Relaxed point defects in NdYSeS2 (Pnma)

Each is one defect in a periodic cell, named by the atoms that it adds and removes. Nearby atoms may have rearranged, and its site needn't be the most stable one. Unless it was free, the lattice is the bulk crystal's, which may come from another functional.

S in place of one Nd atom (Nd15S33Se16Y16, charge +1), loosely relaxed in r2SCAN:
80
Lattice="7.5431 -8.0208 0 7.5431 8.0208 0 0 0 15.6326" pbc="T T T"
Y 5.694 -5.015 0.717
Y 5.65 -0.989 0.663
Y 13.238 -1.011 0.717
Y 5.648 2.986 0.663
S 8.506 -4.906 0.973
S 8.508 -0.998 0.986
S 8.506 2.992 0.988
S 8.507 6.903 0.967
Se 3.893 -2.991 1.732
Se 11.435 -3.029 1.732
Se 3.944 0.998 1.661
Se 11.423 0.997 1.665
Nd 8.637 -3.047 3.099
Nd 8.661 0.996 3.142
Nd 8.636 5.041 3.097
S 6.484 -5.041 3.399
S 6.477 -1.05 3.356
S 14.029 -0.981 3.398
S 6.476 3.047 3.356
S 1.136 0.996 4.02
S 10.203 3.043 4.45
S 10.204 -1.048 4.451
S 2.462 -0.606 4.489
Nd 4.938 0.999 4.536
S 2.464 2.601 4.494
Nd 4.963 -3.129 4.581
Nd 12.36 0.999 4.574
Nd 4.963 5.129 4.579
Se 7.642 -7.027 6.05
Se 7.685 -3.05 6.139
Se 7.624 0.998 6.13
Se 7.685 5.045 6.137
S 4.655 -1.086 6.68
S 4.653 3.084 6.676
S 12.27 -0.939 6.825
S 12.27 2.936 6.823
Y 9.396 -1.005 7.137
Y 9.396 3 7.137
Y 9.428 -4.979 7.246
Y 1.886 -1.049 7.246
Y 5.676 0.999 8.428
Y 5.684 -3.034 8.469
Y 5.683 5.029 8.469
Y 13.037 1.001 8.637
S 10.376 -2.995 8.834
S 2.855 0.998 8.805
S 10.378 4.989 8.833
S 10.292 0.998 8.87
Se 7.438 -5.086 9.418
Se 7.411 -1.009 9.427
Se 7.413 3.007 9.428
Se 7.438 7.086 9.413
Nd 10.227 -1.014 11.038
Nd 10.226 3.008 11.036
Nd 10.258 -5.03 11.053
Nd 2.717 -0.998 11.052
S 4.898 0.999 11.146
S 4.905 -3.038 11.162
S 4.904 5.033 11.163
S 12.396 0.998 11.255
S 8.645 -3.024 12.238
S 8.644 5.02 12.236
S 1.12 0.995 12.31
S 8.652 0.997 12.254
Nd 6.475 -5.018 12.501
Nd 6.451 -1.008 12.455
Nd 14.016 -1.008 12.5
Nd 6.452 3.005 12.453
Se 3.683 -0.988 13.977
Se 11.25 -1.014 13.985
Se 3.688 2.984 13.974
Se 11.249 3.01 13.983
S 6.586 -2.997 14.608
S 6.623 0.999 14.601
S 6.586 4.992 14.607
S 6.618 -7.023 14.681
Y 9.446 -3.018 14.925
Y 9.476 0.999 14.939
Y 9.444 5.009 14.924
Y 1.901 1.001 15.12

S in place of one Nd atom (Nd15S33Se16Y16, charge -1), loosely relaxed in r2SCAN:
80
Lattice="7.5431 -8.0208 0 7.5431 8.0208 0 0 0 15.6326" pbc="T T T"
Y 5.556 2.974 0.647
Y 5.672 -4.993 0.712
Y 5.6 -0.988 0.686
Y 13.194 -1.01 0.701
S 8.463 -4.907 0.935
S 8.443 2.954 0.938
S 8.46 6.891 0.913
S 8.465 -0.984 0.983
Se 3.841 -3.005 1.63
Se 11.388 -2.999 1.605
Se 11.398 1.016 1.626
Se 3.857 0.984 1.703
Nd 8.451 4.953 2.989
Nd 8.609 -3.053 3.123
Nd 8.626 0.995 3.168
S 13.944 -1.055 3.346
S 6.42 -4.947 3.363
S 6.406 -0.96 3.38
S 6.402 3.007 3.353
S 10.199 -0.959 4.438
S 1.94 0.588 4.411
S 10.175 3.068 4.424
S 10.262 -4.706 4.523
S 2.471 -1.399 4.5
Nd 12.448 1.004 4.485
Nd 4.91 -3.046 4.596
Nd 4.811 1.104 4.613
Nd 4.858 5.08 4.648
Se 7.827 -7.028 5.974
Se 7.631 1.016 6.149
Se 7.633 -2.995 6.184
Se 7.618 5.019 6.216
S 4.685 -0.968 6.784
S 12.311 -0.92 6.818
S 12.333 2.924 6.789
S 4.761 3 6.856
Y 9.51 -4.94 7.139
Y 9.413 -0.972 7.104
Y 9.409 3.001 7.098
Y 1.902 -1.048 7.255
Y 5.71 -3.008 8.452
Y 5.695 0.999 8.497
Y 5.714 5.023 8.485
Y 13.101 1 8.608
S 2.861 -3.044 8.809
S 10.396 -2.967 8.804
S 2.836 1.015 8.838
S 10.332 1.015 8.848
Se 7.451 -5.061 9.423
Se 7.456 -1.011 9.47
Se 7.463 3.01 9.489
Se 7.457 7.068 9.477
Nd 10.233 -5.024 11.019
Nd 2.706 -0.985 11.049
Nd 10.226 -1.011 11.011
Nd 10.221 3.01 11.017
S 4.896 -3.021 11.156
S 4.887 1.003 11.172
S 12.406 1 11.223
S 4.887 5.015 11.172
S 8.642 -3.02 12.236
S 8.643 5.025 12.234
S 1.109 1.004 12.314
S 8.644 0.992 12.258
Nd 6.471 -5.011 12.481
Nd 6.443 -1.008 12.462
Nd 14.006 -1.01 12.492
Nd 6.449 3.002 12.461
Se 11.223 -1.006 13.945
Se 11.231 2.997 13.949
Se 3.652 -0.974 13.969
Se 3.652 2.97 13.959
S 6.564 -2.975 14.589
S 6.582 0.987 14.596
S 6.565 4.969 14.586
S 14.122 1.004 14.651
Y 9.43 -3.016 14.939
Y 9.447 0.985 14.931
Y 9.441 5.005 14.91
Y 1.845 1.003 15.13

S in place of one Nd atom (Nd15S33Se16Y16, charge -3), loosely relaxed in r2SCAN:
80
Lattice="7.5431 -8.0208 0 7.5431 8.0208 0 0 0 15.6326" pbc="T T T"
Y 5.591 2.981 0.619
Y 5.676 -5 0.695
Y 5.621 -0.984 0.653
Y 13.206 -0.996 0.699
S 8.476 -4.897 0.887
S 8.482 -0.974 0.947
S 8.467 2.968 0.918
S 8.473 6.907 0.91
Se 3.871 -3.012 1.571
Se 11.4 -3.003 1.575
Se 3.919 1.002 1.606
Se 11.406 1.014 1.618
Nd 8.473 4.986 3.001
Nd 8.646 -3.09 3.105
Nd 8.642 0.995 3.156
S 6.459 -5 3.323
S 13.92 -1.088 3.341
S 6.446 -0.994 3.345
S 6.418 3.036 3.315
S 10.192 -0.976 4.413
S 10.188 3.019 4.389
S 10.233 -4.818 4.48
Nd 5.011 -3.091 4.63
S 2.644 -1.72 4.629
S 2.249 0.299 4.613
Nd 12.51 0.996 4.568
Nd 4.856 1.073 4.579
Nd 4.811 5.043 4.649
Se 7.659 1.039 6.136
Se 7.631 -2.983 6.178
Se 7.516 5.039 6.209
Se 7.394 -6.905 6.397
S 12.198 -0.977 6.827
S 4.732 -0.933 6.812
S 4.71 2.994 6.839
S 12.192 3.06 6.824
Y 9.391 -5.021 7.081
Y 9.4 -0.971 7.102
Y 1.756 -0.891 7.089
Y 9.386 3.088 7.071
Y 5.645 -2.958 8.464
Y 5.667 1.026 8.468
Y 13.164 1.048 8.529
Y 5.653 5.026 8.474
S 10.344 -3 8.797
S 2.79 -2.936 8.79
S 2.793 1.035 8.828
S 10.332 1.05 8.808
Se 7.404 -4.957 9.537
Se 7.447 -0.975 9.466
Se 7.446 3.035 9.477
Se 7.404 7.037 9.52
Nd 10.203 -5 10.981
Nd 2.66 -0.969 10.978
Nd 10.23 -0.98 10.966
Nd 10.222 3.039 10.958
S 4.867 1.019 11.15
S 4.855 -2.982 11.154
S 12.395 1.021 11.209
S 4.859 5.029 11.166
S 8.649 -2.971 12.233
S 8.654 1.021 12.223
S 8.642 5.024 12.231
S 1.103 1.026 12.304
Nd 6.441 -0.985 12.425
Nd 6.443 3.02 12.425
Nd 6.456 -4.991 12.455
Nd 13.999 -0.986 12.461
Se 3.657 -0.958 13.925
Se 11.229 -0.991 13.923
Se 3.655 2.986 13.927
Se 11.228 3.013 13.919
S 6.57 -2.964 14.561
S 6.608 1 14.553
S 14.133 1.006 14.636
S 6.572 4.99 14.568
Y 9.437 -2.995 14.911
Y 9.46 1.002 14.906
Y 9.455 5.024 14.899
Y 1.871 1.009 15.105

S in place of one Nd atom (Nd15S33Se16Y16, charge -2, atomic moments summing to 0.7 μB), loosely relaxed in r2SCAN:
80
Lattice="7.5431 -8.0208 0 7.5431 8.0208 0 0 0 15.6326" pbc="T T T"
Y 5.568 2.974 0.624
Y 5.671 -4.995 0.697
Y 5.611 -0.986 0.664
Y 13.197 -0.998 0.695
S 8.466 -4.901 0.904
S 8.453 2.958 0.914
S 8.462 6.899 0.904
S 8.472 -0.979 0.958
Se 3.851 -3.005 1.595
Se 11.389 -2.999 1.581
Se 3.888 0.988 1.641
Se 11.398 1.016 1.616
Nd 8.45 4.965 2.969
Nd 8.623 -3.078 3.108
Nd 8.63 0.994 3.151
S 6.433 -4.971 3.337
S 13.931 -1.069 3.343
S 6.41 3.023 3.325
S 6.422 -0.976 3.36
S 10.188 -0.97 4.415
S 10.172 3.045 4.398
S 10.239 -4.786 4.49
Nd 12.47 1.005 4.518
Nd 4.955 -3.069 4.613
S 2.548 -1.597 4.572
S 2.114 0.392 4.61
Nd 4.832 1.095 4.592
Nd 4.824 5.06 4.639
Se 7.639 1.037 6.131
Se 7.625 -2.977 6.172
Se 7.562 5.047 6.198
Se 7.505 -6.913 6.272
S 12.23 -0.961 6.812
S 4.701 -0.941 6.791
S 4.735 3.006 6.839
S 12.247 3.009 6.802
Y 9.444 -4.972 7.101
Y 9.402 -0.964 7.098
Y 9.394 3.059 7.078
Y 1.819 -0.931 7.187
Y 5.672 -2.972 8.455
Y 5.68 1.017 8.475
Y 13.168 1.016 8.532
Y 5.677 5.031 8.472
S 2.823 -2.97 8.792
S 10.365 -2.982 8.798
S 2.811 1.042 8.834
S 10.348 1.041 8.811
Se 7.425 -4.997 9.482
Se 7.454 -0.986 9.46
Se 7.453 3.027 9.473
Se 7.438 7.043 9.506
Nd 10.216 -5.002 10.996
Nd 2.686 -0.975 11.015
Nd 10.233 -0.989 10.978
Nd 10.228 3.029 10.972
S 4.877 -2.998 11.149
S 4.879 1.015 11.153
S 12.412 1.011 11.191
S 4.874 5.023 11.16
S 8.643 -2.987 12.228
S 8.652 1.013 12.227
S 8.646 5.022 12.228
S 1.105 1.019 12.303
Nd 6.443 -0.993 12.436
Nd 6.448 3.015 12.435
Nd 6.462 -5 12.46
Nd 14.003 -0.996 12.472
Se 3.656 -0.963 13.942
Se 11.226 -0.997 13.927
Se 3.653 2.978 13.938
Se 11.23 3.005 13.925
S 6.565 -2.968 14.569
S 6.596 0.993 14.564
S 14.126 1.008 14.636
S 6.566 4.981 14.572
Y 9.43 -3.004 14.918
Y 9.454 0.992 14.907
Y 9.447 5.017 14.896
Y 1.857 1.007 15.111

S in place of one Y atom (Nd16S33Se16Y15, charge +1), loosely relaxed in r2SCAN:
80
Lattice="7.5431 -8.0208 0 7.5431 8.0208 0 0 0 15.6326" pbc="T T T"
Y 5.601 -5.032 0.659
Y 5.71 -1.031 0.688
Y 13.144 -0.987 0.659
Y 5.71 3.029 0.689
S 8.412 -4.942 1.023
S 8.487 -1.004 1.033
S 8.487 3.004 1.032
S 8.414 6.944 1.022
Se 3.721 0.997 1.294
Se 3.857 -2.976 1.642
Se 11.4 -3.044 1.64
Se 11.367 1.001 1.673
Nd 0.998 1 3.056
Nd 8.596 -3.042 3.196
Nd 8.603 1 3.208
Nd 8.595 5.041 3.197
S 6.381 -5.014 3.373
S 13.926 -1.003 3.372
S 6.357 -0.933 3.368
S 6.361 2.939 3.366
S 10.206 -5.088 4.404
S 2.666 -0.93 4.403
S 10.179 -1.015 4.459
S 10.18 3.014 4.458
Nd 4.818 -3.006 4.626
Nd 12.373 1.002 4.647
Nd 4.818 5.009 4.625
Nd 4.846 1.001 4.795
Se 7.613 -7.019 6.139
Se 7.614 -3 6.149
Se 7.617 5.004 6.148
Se 7.626 1.001 6.185
S 4.707 -5.004 6.819
S 4.704 -1.016 6.847
S 12.252 -1.013 6.818
S 4.705 3.021 6.844
Y 9.374 -5.015 7.107
Y 1.83 -1.002 7.108
Y 9.412 -1.007 7.149
Y 9.411 3.01 7.148
Y 5.69 -3.018 8.502
Y 5.713 1.002 8.516
Y 13.229 1.002 8.477
Y 5.69 5.022 8.505
S 2.836 -3.006 8.816
S 10.379 -3.01 8.815
S 2.833 1.004 8.781
S 10.385 1.002 8.827
Se 7.457 -5.025 9.493
Se 7.481 -1.015 9.483
Se 7.481 3.019 9.482
Se 7.457 7.026 9.492
Nd 10.224 -5.029 10.913
Nd 2.681 -0.989 10.915
Nd 10.276 -1.023 11.001
Nd 10.275 3.025 11.001
S 4.891 -2.962 11.228
S 4.901 1 11.183
S 12.448 1.003 11.184
S 4.891 4.966 11.228
S 8.685 -3.055 12.292
S 1.232 1.006 12.328
S 8.719 1.001 12.264
S 8.683 5.059 12.293
Nd 6.564 -0.988 12.393
Nd 6.562 2.992 12.392
Nd 6.493 -5.048 12.5
Nd 14.033 -0.967 12.5
Se 11.176 -1.099 13.981
Se 3.696 -0.895 13.977
Se 3.696 2.896 13.98
Se 11.176 3.101 13.98
S 6.519 -2.952 14.592
S 6.632 0.999 14.618
S 13.995 1.001 14.605
S 6.518 4.952 14.592
S 2.658 1.001 14.739
Y 9.33 -3.03 15.028
Y 9.496 1.001 14.967
Y 9.33 5.032 15.031

S in place of one Y atom (Nd16S33Se16Y15, charge -1), loosely relaxed in r2SCAN:
80
Lattice="7.5431 -8.0208 0 7.5431 8.0208 0 0 0 15.6326" pbc="T T T"
Y 5.659 -5.03 0.66
Y 13.201 -0.995 0.66
Y 5.667 -0.985 0.776
Y 5.668 2.982 0.777
S 8.465 -4.949 1.026
S 8.495 -0.997 1.011
S 8.495 2.995 1.012
S 8.467 6.945 1.024
Se 3.874 -3.005 1.649
Se 11.418 -3.021 1.65
Se 11.4 1 1.661
Se 4.033 0.999 1.929
Nd 1.141 0.997 3.042
Nd 8.619 -3.041 3.184
Nd 8.643 0.998 3.188
Nd 8.618 5.038 3.184
S 6.426 -5.032 3.373
S 6.482 -1.04 3.417
S 13.969 -0.99 3.372
S 6.481 3.04 3.417
S 10.207 -5.014 4.468
S 2.663 -1.01 4.469
S 10.204 -1.004 4.455
S 10.206 3.001 4.456
Nd 4.851 -3.018 4.63
Nd 12.41 0.999 4.63
Nd 4.85 5.017 4.631
Nd 4.887 1 4.694
Se 7.629 -7.023 6.127
Se 7.623 -3.003 6.165
Se 7.638 0.997 6.169
Se 7.623 4.999 6.164
S 4.711 -1.022 6.834
S 12.248 -1.014 6.818
S 4.713 3.017 6.837
S 12.25 3.009 6.822
Y 9.377 -5.013 7.11
Y 1.834 -1.012 7.11
Y 9.41 -1.007 7.14
Y 9.409 3.002 7.14
Y 5.667 -2.995 8.5
Y 5.693 0.994 8.492
Y 13.219 0.994 8.475
Y 5.668 4.997 8.499
S 10.361 -3.007 8.816
S 2.832 0.998 8.75
S 10.368 0.998 8.819
S 10.361 5.001 8.818
Se 7.419 -4.99 9.434
Se 7.427 6.983 9.439
Se 7.466 -1.004 9.495
Se 7.458 3 9.489
Nd 10.162 -5.057 10.917
Nd 2.63 -0.969 10.914
Nd 10.251 -1.031 11.007
Nd 10.24 3.025 11.009
S 4.874 -2.981 11.213
S 4.871 1.003 11.158
S 12.406 1.003 11.169
S 4.872 4.966 11.213
S 0.999 0.992 12.016
S 8.651 -3.041 12.279
S 8.673 0.991 12.264
S 8.651 5.045 12.278
Nd 6.494 -0.995 12.436
Nd 6.504 2.994 12.437
Nd 6.483 -5.066 12.479
Nd 14.017 -0.957 12.478
Se 3.678 -0.867 13.933
Se 3.681 2.86 13.932
Se 11.169 -1.09 13.974
Se 11.175 3.086 13.972
S 6.535 -2.957 14.619
S 6.604 0.998 14.639
S 14.016 0.997 14.596
S 6.534 4.955 14.619
S 2.704 0.996 14.693
Y 9.346 -3.059 15.004
Y 9.479 1 14.955
Y 9.346 5.052 15.004

S in place of one Y atom (Nd16S33Se16Y15, charge -3), loosely relaxed in r2SCAN:
80
Lattice="7.5431 -8.0208 0 7.5431 8.0208 0 0 0 15.6326" pbc="T T T"
Y 5.671 -5.011 0.701
Y 13.216 -0.962 0.69
Y 5.588 2.999 0.654
Y 5.717 -0.971 0.809
S 8.526 -0.99 1.035
S 8.464 3.037 1.002
S 8.467 -4.908 1.085
S 8.446 6.917 1.136
Se 3.904 -3.007 1.737
Se 11.43 -2.985 1.677
Se 3.931 0.989 1.746
Se 11.393 1.021 1.7
Nd 1.112 1.005 3.038
Nd 8.612 -3.02 3.181
Nd 8.626 1.022 3.173
Nd 8.591 5.035 3.188
S 6.419 -5.034 3.418
S 13.934 -0.97 3.424
S 6.427 3.038 3.381
S 6.476 -1.01 3.455
S 10.188 -5.01 4.474
S 2.644 -0.987 4.485
S 10.194 -0.985 4.477
S 10.181 3.007 4.479
Nd 4.832 -3.011 4.632
Nd 4.841 1.019 4.621
Nd 4.838 5.025 4.641
Nd 12.387 1.013 4.656
Se 7.634 -7.01 6.158
Se 7.625 -2.998 6.159
Se 7.624 1.013 6.17
Se 7.615 5.023 6.172
S 4.698 -0.987 6.826
S 12.243 -0.996 6.84
S 4.704 3.021 6.828
S 12.239 3.016 6.824
Y 9.383 -5.004 7.158
Y 1.852 -0.99 7.166
Y 9.396 -0.998 7.156
Y 9.388 3.019 7.155
Y 5.653 -2.979 8.482
Y 5.659 1.003 8.509
Y 13.243 1.023 8.494
Y 5.675 5.02 8.502
S 10.372 -2.997 8.836
S 2.835 1.031 8.821
S 10.372 1.012 8.813
S 10.347 5.003 8.81
Se 7.425 -4.938 9.395
Se 7.455 7.013 9.45
Se 7.466 -0.985 9.469
Se 7.42 2.996 9.475
Nd 10.283 -0.987 11.021
Nd 10.238 3.019 11.004
Nd 10.228 -4.991 11.056
S 4.891 -2.998 11.139
Nd 2.602 -0.922 11.085
S 4.873 0.966 11.213
S 12.412 1.017 11.179
S 4.927 5.09 11.172
S 8.378 -6.831 11.934
S 8.635 4.937 12.232
S 8.671 -2.984 12.263
S 8.662 1.004 12.26
Nd 6.537 -1.006 12.439
Nd 6.427 -4.998 12.514
Nd 14.073 -0.906 12.542
Nd 6.425 3.042 12.485
S 2.301 -0.177 13.719
Se 3.766 3.025 13.928
Se 11.198 -1 13.99
Se 11.18 3.042 13.996
Se 4.107 -1.435 14.128
S 6.63 0.996 14.642
S 6.597 5.064 14.629
S 6.654 -2.999 14.655
S 14.046 1.034 14.664
Y 9.393 5.169 14.935
Y 9.519 -3.128 14.961
Y 9.46 1.029 14.966

S in place of one Y atom (Nd16S33Se16Y15, charge +2, atomic moments summing to 0.7 μB), loosely relaxed in r2SCAN:
80
Lattice="7.5431 -8.0208 0 7.5431 8.0208 0 0 0 15.6326" pbc="T T T"
Y 5.581 -4.969 0.715
Y 13.123 -1.051 0.714
Y 5.731 -1.024 0.682
Y 5.731 3.026 0.683
S 8.386 -4.99 0.977
S 8.502 -1.011 1.031
S 8.503 3.013 1.032
S 8.39 6.995 0.973
Se 3.737 0.998 1.317
Se 11.38 -3.083 1.644
Se 3.839 -2.937 1.643
Se 11.384 1.001 1.668
Nd 0.99 1 3.08
Nd 8.595 -3.043 3.204
Nd 8.601 1 3.218
Nd 8.594 5.044 3.204
S 6.386 -5 3.386
S 13.929 -1.018 3.384
S 6.361 -0.937 3.363
S 6.364 2.942 3.362
S 10.205 -5.092 4.397
S 2.663 -0.928 4.399
S 10.181 -1.018 4.453
S 10.18 3.018 4.454
Nd 4.813 -2.999 4.64
Nd 4.813 5.002 4.64
Nd 12.373 1.002 4.654
Nd 4.855 1.001 4.802
Se 7.612 -7.021 6.14
Se 7.612 -3.003 6.144
Se 7.615 5.004 6.143
Se 7.63 1.002 6.183
S 4.705 -5.002 6.82
S 4.701 -1.012 6.846
S 12.25 -1.014 6.818
S 4.702 3.016 6.845
Y 9.374 -5.014 7.105
Y 1.831 -1.005 7.107
Y 9.408 -1.01 7.143
Y 9.407 3.014 7.144
Y 5.686 -3.01 8.497
Y 5.712 1.001 8.517
Y 13.232 1.001 8.472
Y 5.689 5.015 8.498
S 2.834 -3.002 8.819
S 10.378 -3.016 8.817
S 2.822 1.003 8.789
S 10.388 1.001 8.823
Se 7.459 -5.015 9.488
Se 7.485 -1.014 9.484
Se 7.483 3.016 9.483
Se 7.459 7.018 9.49
Nd 10.21 -5.037 10.92
Nd 2.671 -0.982 10.921
Nd 10.282 -1.015 10.973
Nd 10.279 3.014 10.975
S 4.885 -2.945 11.223
S 4.891 1.004 11.185
S 12.46 1.004 11.179
S 4.884 4.945 11.224
S 8.711 -3.026 12.304
S 8.726 0.999 12.263
S 8.713 5.032 12.306
Nd 6.498 -4.996 12.435
Nd 6.567 -0.975 12.387
Nd 14.036 -1.019 12.434
S 1.166 1.004 12.381
Nd 6.571 2.981 12.387
Se 11.216 -1.059 13.977
Se 3.707 -0.891 13.983
Se 3.708 2.89 13.984
Se 11.221 3.058 13.975
S 6.527 -2.958 14.59
S 6.638 1.001 14.619
S 13.849 1.002 14.573
S 6.526 4.961 14.59
S 2.708 1 14.798
Y 9.347 -3.039 15.036
Y 9.482 1.002 14.976
Y 9.345 5.04 15.038

S in place of one Y atom (Nd16S33Se16Y15, charge -2, atomic moments summing to 0.7 μB), loosely relaxed in r2SCAN:
80
Lattice="7.5431 -8.0208 0 7.5431 8.0208 0 0 0 15.6326" pbc="T T T"
Y 5.657 -4.994 0.691
Y 13.21 -0.969 0.692
Y 5.574 2.993 0.66
Y 5.69 -0.964 0.795
S 8.512 -0.99 1.026
S 8.461 3.019 1.001
S 8.443 -4.888 1.057
S 8.437 6.909 1.139
Se 3.883 -2.993 1.701
Se 11.423 -2.984 1.673
Se 3.91 0.99 1.73
Se 11.406 1.025 1.683
Nd 1.113 1.012 3.036
Nd 8.607 -3.02 3.174
Nd 8.632 1.017 3.178
Nd 8.588 5.03 3.204
S 6.415 -5.03 3.409
S 6.469 -1.009 3.436
S 13.94 -0.967 3.42
S 6.43 3.032 3.381
S 10.192 -5.005 4.465
S 2.647 -0.988 4.48
S 10.198 -0.992 4.469
S 10.193 3.011 4.478
Nd 4.838 -3.009 4.634
Nd 4.837 1.015 4.613
Nd 4.844 5.024 4.635
Nd 12.39 1.014 4.655
Se 7.636 -7.01 6.161
Se 7.636 -3.007 6.182
Se 7.623 1.013 6.17
Se 7.628 5.018 6.18
S 4.705 -5.001 6.838
S 4.715 -1.006 6.827
S 12.254 -0.998 6.836
S 4.712 3.014 6.822
Y 9.405 -5.017 7.152
Y 1.861 -0.987 7.16
Y 9.406 -0.992 7.15
Y 9.393 3.014 7.16
Y 5.678 -2.995 8.494
Y 5.673 0.998 8.498
Y 13.248 1.011 8.492
Y 5.694 5.013 8.491
S 10.386 -2.994 8.83
S 2.854 1.014 8.826
S 10.384 1.009 8.826
S 10.363 5.018 8.835
Se 7.464 -4.991 9.466
Se 7.474 -0.99 9.47
Se 7.438 2.989 9.482
Se 7.467 7.007 9.463
Nd 10.305 -4.948 11.033
Nd 10.286 -0.985 11.024
Nd 10.256 3.009 11.008
Nd 2.641 -0.979 11.067
S 4.908 -2.995 11.156
S 4.875 0.961 11.214
S 12.442 1.012 11.186
S 4.94 5.094 11.169
S 8.487 -6.864 11.915
S 8.649 4.943 12.241
S 8.682 -2.997 12.28
S 8.675 1.01 12.268
Nd 6.557 -0.985 12.422
Nd 6.436 -4.989 12.522
Nd 14.082 -0.945 12.547
Nd 6.43 3.037 12.488
S 2.022 -0.086 13.927
Se 3.747 3.006 13.92
Se 3.919 -1.282 14.013
Se 11.22 -1 13.987
Se 11.183 3.042 13.995
S 6.556 -2.935 14.623
S 6.615 0.986 14.634
S 14.084 1.039 14.63
S 6.584 5.042 14.63
Y 9.514 -3.109 14.96
Y 9.464 1.014 14.97
Y 9.35 5.118 14.961

Se in place of one Nd atom (Nd15S32Se17Y16, charge +1), loosely relaxed in r2SCAN:
80
Lattice="7.5431 -8.0208 0 7.5431 8.0208 0 0 0 15.6326" pbc="T T T"
Y 5.685 -5.017 0.689
Y 5.644 -0.988 0.656
Y 13.229 -0.998 0.687
Y 5.644 2.995 0.655
S 8.499 -4.907 0.972
S 8.503 -0.995 0.979
S 8.501 3.001 0.982
S 8.5 6.913 0.964
Se 3.902 -3.005 1.719
Se 11.445 -3.005 1.718
Se 3.93 1.004 1.654
Se 11.414 1.002 1.66
Nd 8.642 -3.032 3.101
Nd 8.639 1.003 3.135
Nd 8.641 5.042 3.102
S 6.464 -1.042 3.348
S 6.464 3.051 3.348
S 6.475 -5.064 3.391
S 14.017 -0.947 3.388
Se 0.996 1.008 3.855
S 10.194 -1.035 4.443
S 10.193 3.041 4.444
S 10.042 -5.324 4.477
S 2.498 -0.686 4.472
Nd 4.901 1.005 4.536
Nd 4.942 -3.097 4.589
Nd 12.321 1.004 4.6
Nd 4.942 5.106 4.587
Se 7.637 -7.02 6.093
Se 7.662 -3.042 6.129
Se 7.617 1.004 6.122
Se 7.662 5.048 6.13
S 4.664 -1.072 6.688
S 4.664 3.079 6.69
S 12.246 -0.947 6.815
S 12.248 2.955 6.817
Y 9.379 -1.001 7.134
Y 9.379 3.009 7.135
Y 9.429 -4.974 7.214
Y 1.888 -1.041 7.211
Y 5.676 1.001 8.425
Y 5.679 -3.025 8.465
Y 5.678 5.037 8.464
Y 13.046 1.003 8.609
S 10.369 -2.992 8.825
S 2.851 1.004 8.792
S 10.37 4.999 8.824
S 10.293 1.004 8.855
Se 7.432 -5.077 9.407
Se 7.416 -1.007 9.43
Se 7.41 3.015 9.426
Se 7.438 7.087 9.405
Nd 10.249 -5.025 11.033
Nd 2.716 -0.99 11.033
Nd 10.228 -1.008 11.023
Nd 10.219 3.012 11.022
S 4.894 1.009 11.141
S 4.899 -3.032 11.155
S 12.398 1.006 11.232
S 4.9 5.03 11.156
S 8.645 -3.015 12.231
S 8.65 0.998 12.248
S 8.644 5.03 12.229
S 1.119 0.999 12.297
Nd 6.447 -1.002 12.447
Nd 6.456 3.009 12.447
Nd 6.476 -5.012 12.48
Nd 14.011 -1.003 12.478
Se 3.68 -0.987 13.972
Se 11.244 -1.007 13.972
Se 3.687 2.993 13.966
Se 11.248 3.014 13.97
S 6.588 -2.995 14.599
S 6.62 1.003 14.598
S 6.587 5.001 14.597
S 6.62 -7.017 14.66
Y 9.447 -3.011 14.918
Y 9.473 1.006 14.935
Y 9.444 5.011 14.917
Y 1.904 1.006 15.101

Se in place of one Nd atom (Nd15S32Se17Y16, charge -1), loosely relaxed in r2SCAN:
80
Lattice="7.5431 -8.0208 0 7.5431 8.0208 0 0 0 15.6326" pbc="T T T"
Y 13.089 -0.977 0.623
Y 5.665 -4.979 0.707
Y 5.633 -0.959 0.683
Y 5.624 3.023 0.667
S 8.46 -4.9 0.928
S 8.479 -0.978 0.976
S 8.465 3.019 0.992
S 8.407 6.979 1.112
Se 11.373 -3.016 1.615
Se 11.357 1.067 1.611
Se 3.845 -2.97 1.654
Se 3.933 1.03 1.657
Nd 8.627 -3.128 3.162
S 13.574 -1.043 3.25
Nd 8.619 0.976 3.158
Nd 8.578 4.992 3.236
S 6.382 -4.96 3.36
S 6.453 -0.991 3.373
S 6.448 3.054 3.369
Se 0.863 -0.143 3.639
S 10.151 -1.001 4.446
S 10.244 -4.971 4.475
S 2.886 -0.901 4.546
S 10.191 3.016 4.455
Nd 4.901 -3.02 4.595
Nd 4.885 1.079 4.609
Nd 12.363 1.052 4.568
Nd 4.755 4.986 4.669
Se 7.698 -7.14 6.002
Se 7.646 -3.04 6.173
Se 7.64 1.014 6.162
Se 7.668 5.049 6.156
S 4.762 -1.021 6.835
S 12.253 -1.001 6.812
S 12.283 2.972 6.818
S 4.761 2.999 6.857
Y 9.465 -5.025 7.077
Y 9.399 -1.009 7.122
Y 9.416 3.003 7.137
Y 1.938 -1.026 7.2
Y 5.72 -3.031 8.48
Y 5.711 0.992 8.495
Y 13.179 0.972 8.508
Y 5.7 5.013 8.495
S 2.859 -3.029 8.831
S 10.388 -3.023 8.802
S 2.851 0.999 8.821
S 10.372 0.996 8.826
Se 7.474 -5.075 9.418
Se 7.48 -1.013 9.476
Se 7.477 3.017 9.482
Se 7.481 7.026 9.473
Nd 10.25 -5.017 10.994
Nd 2.718 -0.99 11.037
Nd 10.25 -1.007 10.986
Nd 10.251 3.009 11.008
S 4.913 -3.008 11.173
S 4.905 1.016 11.177
S 12.447 1.013 11.178
S 4.906 5.029 11.172
S 8.66 -3.013 12.233
S 8.67 1.001 12.244
S 1.145 1.02 12.314
S 8.686 5.021 12.274
Nd 6.494 -5.004 12.47
Nd 6.473 -0.99 12.455
Nd 14.041 -0.983 12.463
Nd 6.484 3.028 12.456
Se 11.219 -0.981 13.931
Se 3.647 -0.957 14
Se 3.693 3.015 13.955
Se 11.235 3.028 13.961
S 6.616 -7.008 14.645
S 6.571 -2.959 14.584
S 6.614 1.027 14.586
S 6.627 5.059 14.617
Y 9.427 -2.993 14.94
Y 9.446 1.026 14.947
Y 9.482 5.026 14.995
Y 1.912 1.066 15.129
